Relaxed structures from a DFT study of these cases:
- an O dangling bond (backed by two Al) with added H near the interface of amorphous Al2O3 on monolayer MoS2
- an O dangling bond (backed by two Al) near the interface of amorphous Al2O3 on monolayer MoS2

They can include metastable forms and reference structures, such as a clean host or a free molecule. Learned potentials proposed many of the starting structures, and made any amorphous part.

A periodic cell (Al60H7Mo16O94S32, charge -1), relaxed in r2SCAN+rVV10:
209
Lattice="12.6898 0 0 0 10.9897 0 0 0 19.6064" pbc="T T T"
S 0.47 7.129 1.528
S 3.656 7.12 1.543
S 3.65 1.638 1.552
S 6.817 1.636 1.563
S 9.979 1.635 1.565
S 0.443 1.651 1.62
S 2.05 4.378 1.574
S 5.232 4.377 1.559
S 8.396 4.385 1.565
S 11.573 4.382 1.551
S 6.818 7.126 1.565
S 9.967 7.138 1.556
S 2.072 9.871 1.553
S 5.241 9.873 1.557
S 8.396 9.873 1.567
S 11.535 9.875 1.567
Mo 2.062 0.723 3.107
Mo 5.229 0.717 3.115
Mo 8.395 0.714 3.122
Mo 11.559 0.71 3.129
Mo 0.464 3.488 3.143
Mo 3.644 3.465 3.119
Mo 6.815 3.466 3.126
Mo 9.986 3.475 3.117
Mo 2.059 6.22 3.099
Mo 5.232 6.208 3.116
Mo 8.399 6.213 3.128
Mo 11.569 6.225 3.091
Mo 3.657 8.946 3.103
Mo 0.454 8.956 3.089
Mo 6.818 8.955 3.126
Mo 9.977 8.958 3.132
S 2.047 9.852 4.616
S 0.468 1.635 4.682
S 3.643 1.627 4.665
S 6.81 1.631 4.684
S 9.982 1.641 4.673
S 2.062 4.406 4.679
S 5.227 4.379 4.683
S 8.402 4.382 4.69
S 11.564 4.423 4.657
S 0.467 7.134 4.654
S 3.643 7.124 4.669
S 6.812 7.122 4.689
S 9.991 7.125 4.679
S 5.226 9.873 4.675
S 8.397 9.873 4.695
S 11.576 9.865 4.679
H 1.923 10.637 6.588
H 9.049 2.235 7.151
H 3.196 2.331 7.326
O 11.363 3.519 7.329
O 2.219 2.637 7.36
O 2.261 10.913 7.453
O 10.522 9.15 7.623
O 11.632 6.617 7.675
O 8.52 6.888 7.666
O 12.321 0.644 7.83
O 4.69 2.049 7.772
O 0.737 8.911 7.846
O 9.425 1.711 7.865
O 6.627 4.562 7.997
O 1.041 5.346 8.035
O 3.83 4.794 8.094
Al 11.959 4.93 8.088
Al 10.083 7.535 8.101
Al 1.315 1.312 8.227
Al 11.242 2.041 8.184
Al 11.957 9.859 8.204
Al 0.726 7.155 8.27
O 2.715 7.576 8.29
Al 5.24 3.624 8.389
O 4.527 9.9 8.423
Al 2.177 4.075 8.458
Al 7.213 6.116 8.475
Al 2.506 9.373 8.453
O 5.601 7.138 8.553
Al 5.133 0.618 8.684
Al 3.961 6.427 8.741
O 6.8 1.095 9.116
O 0.468 2.756 9.213
Al 5.522 8.717 9.338
Al 8.515 1.428 9.382
O 2.346 1.113 9.662
O 11.561 4.857 9.834
O 10.87 1.942 9.949
O 10.128 7.277 9.872
O 0.255 7.324 9.996
O 12.004 9.912 9.994
O 9.348 0.065 10.135
O 5.226 3.394 10.189
O 2.596 3.778 10.151
O 6.855 9.387 10.223
O 2.156 9.656 10.225
O 7.583 6.196 10.269
O 4.841 0.552 10.5
O 3.682 6.175 10.508
Al 1.601 2.392 10.645
O 8.002 2.59 10.63
Al 11.774 3.31 10.658
Al 11.511 6.446 10.708
Al 11.215 0.3 10.801
Al 6.183 1.94 10.849
Al 3.112 0.144 10.942
O 4.643 8.576 10.873
Al 0.569 8.867 10.887
Al 8.212 10.126 11.046
Al 3.977 4.469 11.092
Al 8.914 7.147 11.231
O 0.159 0.903 11.4
Al 3.409 7.573 11.617
Al 6.826 5.624 11.733
Al 5.623 9.962 11.715
O 0.477 3.25 11.835
O 9.123 8.843 11.796
O 7.051 0.204 11.979
Al 8.837 3.147 12.047
O 10.55 3.568 12.01
O 2.605 1.684 12.143
O 10.226 6.269 12.08
O 1.753 7.958 12.14
O 12.56 5.726 12.242
O 5.308 4.983 12.273
O 12.04 8.447 12.307
O 3.898 10.352 12.418
O 10.62 10.838 12.487
O 5.856 2.3 12.618
O 2.859 4.408 12.633
O 7.699 4.335 12.664
O 7.722 6.815 12.7
Al 0.749 1.552 12.913
Al 10.495 9.104 12.941
Al 0.991 4.454 13.082
Al 10.941 4.977 13.066
Al 0.446 7.199 13.122
O 8.827 1.827 13.19
O 6.208 9.052 13.17
O 4.003 7.154 13.309
Al 7.083 1.271 13.599
Al 3.204 2.731 13.607
Al 10.32 1.061 13.701
Al 6.084 3.846 13.667
O 1.419 0.055 13.81
Al 3.156 10.848 13.873
Al 3.377 5.622 14.007
O 12.001 1.567 14.087
O 1.474 2.88 14.134
Al 8.105 5.761 14.064
O 1.545 5.902 14.145
Al 4.915 8.419 14.148
O 12.175 4.373 14.297
O 9.637 4.833 14.289
O 9.479 8.685 14.433
O 4.334 3.913 14.473
O 3.746 1.322 14.657
O 12.088 7.189 14.667
Al 7.497 9.165 14.733
O 6.879 2.644 14.806
O 6.558 5.281 14.79
O 6.954 10.931 14.788
O 3.675 9.523 14.937
O 11.727 9.8 14.987
Al 0.278 10.983 15.129
O 9.775 0.462 15.214
Al 12.597 2.862 15.379
O 6.035 8.265 15.483
Al 0.067 5.674 15.65
O 8.474 6.608 15.682
Al 10.147 7.151 15.728
O 3.644 5.897 15.808
Al 9.921 4.372 16.009
Al 12.543 8.415 16.008
Al 10.053 9.825 16.013
O 10.813 2.846 16.223
Al 4.436 4.365 16.235
O 1.173 9.658 16.234
O 0.524 1.335 16.273
Al 4.097 1.47 16.406
O 11.018 5.694 16.384
O 8.259 9.645 16.408
O 0.688 4.147 16.472
Al 2.907 9.558 16.52
Al 7.085 0.047 16.627
Al 7.037 2.784 16.571
Al 7.114 5.544 16.565
O 0.973 7.033 16.618
Al 9.863 1.424 16.679
O 3.369 3.046 16.814
O 8.351 4.163 16.76
O 10.887 8.36 16.774
O 5.752 1.345 16.873
O 5.923 4.12 17.037
O 8.172 1.47 17.135
Al 2.647 6.648 17.111
O 3.035 0.234 17.214
Al 5.593 8.103 17.177
O 3.66 8.166 17.326
O 10.576 0.028 17.488
Al 1.981 3.854 17.614
Al 1.382 0.814 17.695
O 6.35 6.678 17.662
O 5.965 9.815 17.677
H 11.346 10.886 18.071
O 2.628 5.322 18.208
H 5.462 10.251 18.374
O 1.549 2.394 18.566
O 0.363 10.864 18.715
H 0.58 10.006 19.078
H 1.061 2.394 19.411

A periodic cell (Al60H7Mo16O94S32, charge +3), relaxed in r2SCAN+rVV10:
209
Lattice="12.6898 0 0 0 10.9897 0 0 0 19.6064" pbc="T T T"
S 3.739 1.446 1.597
S 6.911 1.443 1.619
S 10.072 1.438 1.624
S 2.148 4.194 1.621
S 5.329 4.188 1.611
S 8.489 4.191 1.627
S 11.661 4.19 1.607
S 0.556 6.934 1.587
S 3.751 6.93 1.589
S 6.915 6.934 1.616
S 10.062 6.942 1.618
S 2.155 9.681 1.595
S 5.335 9.682 1.606
S 8.49 9.68 1.624
S 11.633 9.683 1.62
S 0.538 1.45 1.668
Mo 2.156 6.033 3.142
Mo 0.549 8.764 3.137
Mo 3.747 8.757 3.142
Mo 2.154 0.526 3.15
Mo 5.316 0.527 3.16
Mo 8.486 0.52 3.177
Mo 11.654 0.514 3.181
Mo 0.559 3.294 3.189
Mo 3.737 3.278 3.162
Mo 6.905 3.274 3.177
Mo 10.079 3.276 3.175
Mo 5.325 6.02 3.161
Mo 8.485 6.021 3.183
Mo 11.66 6.03 3.157
Mo 6.907 8.762 3.174
Mo 10.069 8.765 3.185
S 0.57 1.44 4.713
S 3.734 1.439 4.699
S 6.896 1.437 4.726
S 10.078 1.437 4.719
S 2.163 4.221 4.704
S 5.318 4.192 4.721
S 8.489 4.188 4.734
S 11.659 4.209 4.684
S 0.571 6.946 4.693
S 3.741 6.939 4.707
S 6.901 6.934 4.731
S 10.075 6.934 4.72
S 2.149 9.655 4.657
S 5.313 9.682 4.713
S 8.484 9.679 4.736
S 11.673 9.668 4.724
H 1.89 10.65 6.575
H 9.105 2.442 7.214
H 3.224 2.387 7.285
O 2.244 2.69 7.302
O 11.349 3.626 7.287
O 2.272 10.963 7.405
O 4.69 2.096 7.745
O 11.628 6.708 7.654
O 8.529 6.934 7.691
O 10.519 9.245 7.704
O 12.325 0.716 7.792
O 0.745 8.987 7.824
O 9.458 1.834 7.874
O 6.627 4.614 8.012
O 1.036 5.421 8.021
O 3.816 4.844 8.068
Al 11.959 5.021 8.082
Al 10.097 7.593 8.108
Al 1.332 1.372 8.157
Al 11.304 2.155 8.205
Al 12.005 9.96 8.204
Al 0.758 7.234 8.262
O 2.705 7.639 8.286
Al 5.219 3.677 8.367
Al 2.156 4.12 8.418
Al 2.541 9.446 8.447
O 4.513 9.946 8.423
Al 7.188 6.179 8.507
O 5.592 7.187 8.553
Al 5.139 0.664 8.668
Al 3.945 6.475 8.731
O 6.799 1.143 9.097
O 0.45 2.816 9.103
Al 5.514 8.766 9.349
Al 8.505 1.509 9.361
O 2.31 1.157 9.63
O 11.519 4.947 9.815
O 10.095 7.355 9.869
O 10.869 2.037 9.962
O 0.211 7.412 9.97
O 12.03 10.023 10.001
O 9.336 0.14 10.124
O 2.57 3.79 10.118
O 5.185 3.437 10.163
O 6.847 9.43 10.245
O 2.142 9.737 10.218
O 7.572 6.274 10.284
O 4.824 0.627 10.474
O 3.646 6.209 10.488
Al 1.517 2.428 10.602
O 7.968 2.65 10.628
Al 11.665 3.437 10.705
Al 11.495 6.522 10.737
Al 11.142 0.383 10.792
Al 6.166 1.978 10.849
Al 3.111 0.232 10.946
O 4.621 8.617 10.878
Al 0.576 8.92 10.907
Al 3.932 4.512 11.087
Al 8.206 10.195 11.057
O 0.136 1.004 11.348
Al 8.88 7.242 11.268
Al 3.401 7.592 11.622
Al 6.793 5.697 11.74
Al 5.603 10.006 11.725
O 0.42 3.312 11.783
O 9.15 8.926 11.811
O 7.022 0.251 11.985
O 10.479 3.664 12.036
O 2.553 1.73 12.109
Al 8.774 3.217 12.06
O 10.191 6.344 12.076
O 1.74 7.995 12.114
O 5.279 5.022 12.239
O 12.52 5.777 12.219
O 12.029 8.496 12.288
O 3.896 10.427 12.411
O 10.605 10.925 12.475
O 5.831 2.356 12.61
O 2.82 4.445 12.611
O 7.66 4.419 12.681
O 7.677 6.9 12.716
Al 0.74 1.588 12.916
Al 10.532 9.201 13.024
Al 0.948 4.495 13.075
Al 10.891 5.068 13.097
Al 0.433 7.237 13.118
O 8.778 1.894 13.199
O 6.172 9.087 13.19
O 3.984 7.175 13.308
Al 7.045 1.316 13.603
Al 3.169 2.773 13.59
Al 10.276 1.134 13.701
Al 6.037 3.902 13.666
O 1.375 0.08 13.777
Al 3.118 10.877 13.867
Al 3.327 5.658 14.017
O 11.968 1.612 14.059
O 1.431 2.922 14.101
Al 8.047 5.836 14.092
O 1.508 5.948 14.119
Al 4.866 8.443 14.173
O 12.131 4.42 14.285
O 9.592 4.944 14.316
O 9.403 8.747 14.446
O 4.289 3.96 14.463
O 3.697 1.362 14.641
O 12.038 7.208 14.639
O 6.828 2.69 14.812
O 6.499 5.337 14.795
Al 7.469 9.179 14.756
O 6.928 10.951 14.789
O 3.605 9.54 14.926
O 11.667 9.811 14.859
Al 0.21 0.026 15.089
O 9.733 0.503 15.204
Al 12.545 2.899 15.371
O 5.988 8.306 15.503
Al 0.008 5.707 15.656
O 8.389 6.694 15.71
O 3.581 5.927 15.824
Al 10.078 7.185 15.762
Al 9.873 4.419 16.024
Al 12.493 8.435 15.96
Al 10.006 9.872 15.998
O 0.46 1.359 16.249
O 10.757 2.888 16.196
Al 4.379 4.396 16.235
O 1.078 9.708 16.226
Al 4.029 1.508 16.396
O 10.966 5.743 16.407
O 8.209 9.712 16.431
O 0.635 4.179 16.459
Al 2.825 9.587 16.506
Al 7.014 0.102 16.649
Al 6.986 2.839 16.586
Al 7.051 5.598 16.582
O 0.92 7.074 16.597
Al 9.808 1.472 16.67
O 10.854 8.425 16.747
O 3.31 3.085 16.815
O 8.295 4.219 16.76
O 5.691 1.397 16.861
O 5.869 4.177 17.044
O 8.119 1.518 17.138
Al 2.581 6.677 17.125
O 2.971 0.263 17.191
Al 5.512 8.159 17.193
O 3.59 8.207 17.331
O 10.558 0.076 17.453
Al 1.916 3.884 17.614
Al 1.311 0.829 17.677
O 6.293 6.74 17.691
O 5.904 9.873 17.688
H 11.274 10.94 18.095
O 2.533 5.358 18.238
H 5.328 10.344 18.3
O 1.467 2.413 18.56
H 0.438 9.901 18.766
O 0.394 10.859 18.791
H 0.974 2.432 19.393

A periodic cell (Al60H7Mo16O94S32, net moment 1 μB), relaxed in r2SCAN+rVV10:
209
Lattice="12.6898 0 0 0 10.9897 0 0 0 19.6064" pbc="T T T"
S 6.878 1.548 1.596
S 10.039 1.545 1.599
S 0.506 1.56 1.647
S 3.709 1.55 1.578
S 2.115 4.294 1.6
S 5.295 4.291 1.589
S 8.457 4.296 1.601
S 11.632 4.294 1.582
S 0.528 7.041 1.559
S 3.719 7.034 1.569
S 6.88 7.039 1.594
S 10.027 7.049 1.588
S 2.128 9.784 1.575
S 5.302 9.786 1.586
S 8.456 9.786 1.598
S 11.599 9.788 1.594
Mo 2.123 0.633 3.131
Mo 5.287 0.631 3.143
Mo 3.705 3.379 3.145
Mo 2.122 6.135 3.123
Mo 5.293 6.122 3.144
Mo 11.629 6.137 3.124
Mo 0.516 8.869 3.115
Mo 3.716 8.861 3.128
Mo 8.454 0.625 3.155
Mo 11.621 0.621 3.159
Mo 0.527 3.4 3.168
Mo 6.874 3.378 3.157
Mo 10.047 3.384 3.15
Mo 8.457 6.127 3.16
Mo 6.878 8.867 3.155
Mo 10.037 8.871 3.16
S 2.111 9.763 4.64
S 0.533 1.548 4.702
S 3.701 1.541 4.688
S 6.867 1.542 4.712
S 10.046 1.549 4.701
S 2.127 4.322 4.697
S 5.286 4.293 4.708
S 8.461 4.294 4.718
S 11.629 4.328 4.677
S 0.533 7.048 4.676
S 3.705 7.039 4.693
S 6.872 7.036 4.715
S 10.049 7.04 4.703
S 5.283 9.786 4.699
S 8.457 9.784 4.721
S 11.637 9.774 4.703
H 1.874 10.639 6.59
H 9.084 2.378 7.212
H 3.204 2.355 7.321
O 2.222 2.662 7.341
O 11.343 3.559 7.319
O 2.251 10.935 7.43
O 10.516 9.178 7.622
O 11.624 6.646 7.657
O 8.516 6.904 7.659
O 12.314 0.67 7.812
O 4.681 2.072 7.753
O 0.731 8.938 7.822
O 9.434 1.77 7.872
O 6.62 4.585 7.981
O 1.035 5.374 8.018
O 3.825 4.82 8.078
Al 11.956 4.962 8.086
Al 10.082 7.543 8.097
Al 1.315 1.338 8.205
Al 11.268 2.088 8.209
Al 11.97 9.896 8.198
Al 0.735 7.184 8.262
O 2.706 7.601 8.276
Al 5.233 3.646 8.38
Al 2.174 4.102 8.44
Al 2.514 9.403 8.446
O 4.511 9.923 8.415
Al 7.196 6.138 8.476
O 5.594 7.165 8.543
Al 5.123 0.643 8.677
Al 3.952 6.452 8.733
O 6.789 1.121 9.102
O 0.439 2.772 9.174
Al 5.512 8.742 9.337
Al 8.502 1.458 9.374
O 2.334 1.141 9.644
O 11.544 4.893 9.826
O 10.112 7.313 9.861
O 10.865 1.973 9.968
O 0.24 7.356 9.979
O 11.989 9.939 9.981
O 9.336 0.089 10.118
O 2.569 3.8 10.134
O 5.206 3.415 10.175
O 6.847 9.409 10.219
O 2.141 9.686 10.211
O 7.574 6.223 10.263
O 4.827 0.578 10.488
O 3.666 6.196 10.495
Al 1.569 2.411 10.626
O 7.984 2.615 10.625
Al 11.732 3.359 10.677
Al 11.503 6.483 10.712
Al 11.2 0.326 10.799
Al 6.166 1.962 10.846
Al 3.098 0.178 10.937
O 4.63 8.597 10.868
Al 0.564 8.894 10.883
Al 8.201 10.156 11.043
Al 3.954 4.488 11.082
Al 8.894 7.183 11.236
O 0.159 0.912 11.386
Al 3.4 7.588 11.614
Al 6.808 5.651 11.728
Al 5.608 9.985 11.717
O 0.449 3.268 11.819
O 9.118 8.875 11.794
O 7.034 0.228 11.973
Al 8.809 3.175 12.048
O 10.517 3.612 12.015
O 2.583 1.708 12.128
O 10.212 6.307 12.069
O 1.742 7.98 12.126
O 12.543 5.75 12.228
O 5.289 5.005 12.257
O 12.027 8.468 12.289
O 3.882 10.381 12.41
O 10.605 10.867 12.479
O 5.835 2.325 12.611
O 2.837 4.428 12.619
O 7.676 4.365 12.665
O 7.702 6.844 12.693
Al 0.738 1.567 12.905
Al 10.493 9.134 12.952
Al 0.97 4.474 13.072
Al 10.916 5.019 13.069
Al 0.436 7.22 13.112
O 8.805 1.854 13.189
O 6.185 9.074 13.172
O 3.986 7.17 13.305
Al 7.059 1.297 13.598
Al 3.185 2.752 13.595
Al 10.298 1.088 13.694
Al 6.062 3.873 13.66
O 1.401 0.074 13.808
Al 3.138 10.867 13.868
Al 3.353 5.64 14.004
O 11.983 1.587 14.075
O 1.452 2.901 14.12
Al 8.074 5.797 14.068
O 1.525 5.923 14.133
Al 4.892 8.436 14.149
O 12.152 4.398 14.286
O 9.614 4.884 14.289
O 9.456 8.707 14.433
O 4.31 3.938 14.463
O 3.727 1.344 14.648
O 12.071 7.209 14.65
Al 7.471 9.19 14.733
O 6.854 2.672 14.802
O 6.527 5.31 14.789
O 6.933 10.956 14.785
O 3.638 9.534 14.93
O 11.707 9.814 14.949
Al 0.244 0.024 15.114
O 9.76 0.483 15.207
Al 12.574 2.887 15.368
O 6.009 8.288 15.485
Al 0.044 5.698 15.641
O 8.438 6.643 15.688
Al 10.114 7.178 15.731
O 3.614 5.912 15.812
Al 9.897 4.403 16.006
Al 12.519 8.436 15.985
Al 10.027 9.848 16.003
O 10.788 2.875 16.206
Al 4.418 4.383 16.224
O 0.494 1.359 16.266
O 1.129 9.697 16.262
Al 4.074 1.494 16.397
O 10.995 5.725 16.381
O 8.237 9.672 16.408
O 0.664 4.171 16.461
Al 2.874 9.578 16.514
Al 7.062 0.074 16.624
Al 7.015 2.812 16.566
Al 7.086 5.574 16.569
O 0.952 7.063 16.604
Al 9.84 1.454 16.666
O 3.347 3.072 16.81
O 8.328 4.193 16.757
O 10.87 8.392 16.763
O 5.729 1.371 16.871
O 5.9 4.146 17.037
O 8.151 1.498 17.129
Al 2.619 6.666 17.113
O 3.015 0.255 17.202
Al 5.565 8.131 17.178
O 3.63 8.189 17.328
O 10.565 0.062 17.477
Al 1.953 3.873 17.606
Al 1.354 0.82 17.681
O 6.322 6.707 17.671
O 5.942 9.845 17.676
H 11.312 10.937 18.087
O 2.574 5.346 18.222
H 5.39 10.308 18.316
O 1.516 2.406 18.557
H 0.482 9.923 18.837
O 0.402 10.877 18.781
H 1.049 2.411 19.409

A periodic cell (Al60H7Mo16O94S32, charge -1), relaxed in HSE06+D3(BJ):
209
Lattice="12.6898 0 0 0 10.9897 0 0 0 19.6064" pbc="T T T"
S 3.628 1.706 1.597
S 6.793 1.703 1.605
S 9.957 1.701 1.608
S 2.027 4.445 1.618
S 5.208 4.444 1.604
S 11.55 4.449 1.597
S 8.373 4.451 1.608
S 0.447 7.193 1.579
S 3.631 7.185 1.592
S 6.794 7.191 1.609
S 9.946 7.202 1.601
S 2.047 9.936 1.602
S 5.217 9.938 1.6
S 8.373 9.938 1.61
S 11.515 9.941 1.611
S 0.424 1.721 1.652
Mo 2.038 0.793 3.129
Mo 5.206 0.783 3.137
Mo 8.372 0.78 3.144
Mo 11.539 0.778 3.149
Mo 3.62 3.532 3.143
Mo 6.792 3.532 3.148
Mo 9.963 3.541 3.142
Mo 2.035 6.285 3.128
Mo 5.208 6.274 3.142
Mo 11.547 6.29 3.119
Mo 0.43 9.021 3.118
Mo 3.634 9.012 3.129
Mo 6.795 9.021 3.149
Mo 0.441 3.552 3.165
Mo 8.376 6.278 3.151
Mo 9.955 9.024 3.155
S 2.023 9.924 4.619
S 0.446 1.701 4.681
S 3.621 1.694 4.666
S 6.787 1.697 4.684
S 9.959 1.706 4.672
S 5.204 4.444 4.685
S 8.379 4.448 4.692
S 2.039 4.467 4.684
S 11.541 4.486 4.665
S 0.443 7.199 4.661
S 3.62 7.19 4.676
S 6.79 7.189 4.691
S 9.968 7.19 4.681
S 5.203 9.94 4.678
S 8.374 9.94 4.696
S 11.552 9.933 4.681
H 1.948 10.619 6.605
H 9.057 2.186 7.149
O 11.386 3.491 7.334
H 3.204 2.311 7.355
O 2.233 2.612 7.382
O 2.258 10.884 7.479
O 10.545 9.112 7.641
O 11.644 6.579 7.688
O 8.529 6.866 7.682
O 12.331 0.621 7.845
O 4.705 2.034 7.787
O 9.437 1.685 7.872
O 0.744 8.879 7.863
O 6.621 4.556 8.007
O 3.833 4.776 8.112
Al 11.976 4.896 8.102
O 1.053 5.321 8.051
Al 10.095 7.501 8.112
Al 1.32 1.291 8.245
Al 11.251 2.018 8.187
Al 11.969 9.832 8.221
Al 0.726 7.125 8.286
O 2.721 7.556 8.306
Al 5.246 3.609 8.403
O 4.54 9.891 8.424
Al 2.186 4.051 8.476
Al 7.219 6.101 8.485
Al 2.498 9.345 8.47
O 5.603 7.125 8.563
Al 5.144 0.604 8.695
Al 3.966 6.408 8.755
O 6.811 1.081 9.128
O 0.481 2.737 9.223
Al 5.516 8.703 9.34
Al 8.529 1.407 9.392
O 2.348 1.091 9.677
O 11.571 4.822 9.842
O 10.874 1.918 9.946
O 10.136 7.239 9.878
O 0.253 7.296 10.005
O 12.022 9.897 10.007
O 9.354 0.041 10.139
O 5.236 3.375 10.196
O 2.61 3.751 10.162
O 6.848 9.375 10.224
O 2.155 9.636 10.236
O 7.588 6.18 10.275
O 4.849 0.532 10.504
O 3.688 6.155 10.518
O 8.019 2.574 10.627
Al 1.609 2.371 10.656
Al 11.79 3.274 10.662
Al 11.515 6.409 10.709
Al 11.226 0.283 10.801
Al 6.202 1.923 10.845
Al 3.121 0.12 10.941
O 4.636 8.564 10.871
Al 0.572 8.835 10.891
Al 8.212 10.102 11.04
Al 3.989 4.449 11.093
Al 8.925 7.118 11.233
O 0.153 0.916 11.397
Al 3.408 7.557 11.614
Al 6.837 5.605 11.735
Al 5.628 9.956 11.698
O 0.491 3.239 11.837
O 9.127 8.818 11.782
O 7.061 0.187 11.967
Al 8.851 3.126 12.044
O 10.562 3.539 12.005
O 2.609 1.663 12.15
O 10.236 6.242 12.08
O 1.752 7.931 12.132
O 12.562 5.699 12.237
O 5.319 4.966 12.268
O 12.045 8.423 12.304
O 3.903 10.336 12.413
O 10.632 10.812 12.477
O 5.879 2.281 12.604
O 2.867 4.386 12.632
O 7.71 4.314 12.651
O 7.736 6.789 12.696
Al 0.753 1.543 12.912
Al 10.5 9.081 12.924
Al 0.997 4.437 13.081
Al 10.953 4.948 13.054
Al 0.445 7.171 13.109
O 6.214 9.04 13.147
O 8.843 1.803 13.177
O 4.003 7.144 13.301
Al 7.099 1.256 13.578
Al 3.199 2.719 13.602
Al 6.095 3.821 13.65
Al 10.332 1.036 13.685
O 1.418 0.044 13.795
Al 3.153 10.849 13.854
Al 3.383 5.604 13.987
Al 8.121 5.725 14.047
O 12.005 1.55 14.077
O 1.475 2.865 14.129
O 1.55 5.886 14.125
Al 4.913 8.424 14.118
O 12.182 4.353 14.288
O 9.648 4.796 14.269
O 9.484 8.666 14.41
O 4.346 3.889 14.453
O 3.745 1.313 14.644
O 12.087 7.165 14.649
Al 7.495 9.155 14.702
O 6.891 2.622 14.784
O 6.572 5.252 14.77
O 6.96 10.915 14.758
O 3.679 9.524 14.913
O 11.731 9.782 14.971
Al 0.283 10.961 15.114
O 9.782 0.439 15.192
Al 12.597 2.842 15.367
O 6.035 8.256 15.446
Al 0.066 5.653 15.633
O 8.493 6.572 15.654
Al 10.16 7.127 15.695
O 3.644 5.864 15.785
Al 9.926 4.352 15.988
Al 12.543 8.395 15.985
Al 10.053 9.799 15.981
O 10.812 2.823 16.208
Al 4.45 4.341 16.206
O 1.177 9.632 16.195
O 0.523 1.314 16.257
Al 4.101 1.453 16.386
O 11.022 5.671 16.363
O 8.259 9.628 16.371
Al 7.043 2.763 16.542
O 0.689 4.126 16.455
Al 7.124 5.518 16.536
Al 2.905 9.544 16.488
Al 7.089 0.029 16.59
O 0.973 7.012 16.589
Al 9.864 1.398 16.652
O 8.357 4.139 16.739
O 10.886 8.336 16.743
O 5.756 1.321 16.845
O 3.381 3.032 16.796
O 5.932 4.095 17.012
O 8.174 1.448 17.105
Al 2.645 6.626 17.077
Al 5.596 8.082 17.134
O 3.032 0.218 17.189
O 3.66 8.146 17.282
O 10.569 0.003 17.465
Al 1.991 3.842 17.586
O 6.352 6.659 17.614
O 5.974 9.785 17.649
Al 1.387 0.81 17.677
H 11.341 10.861 18.039
O 2.621 5.312 18.181
H 5.491 10.21 18.36
O 1.568 2.387 18.552
O 0.361 10.855 18.675
H 0.643 10.136 19.235
H 1.067 2.393 19.383
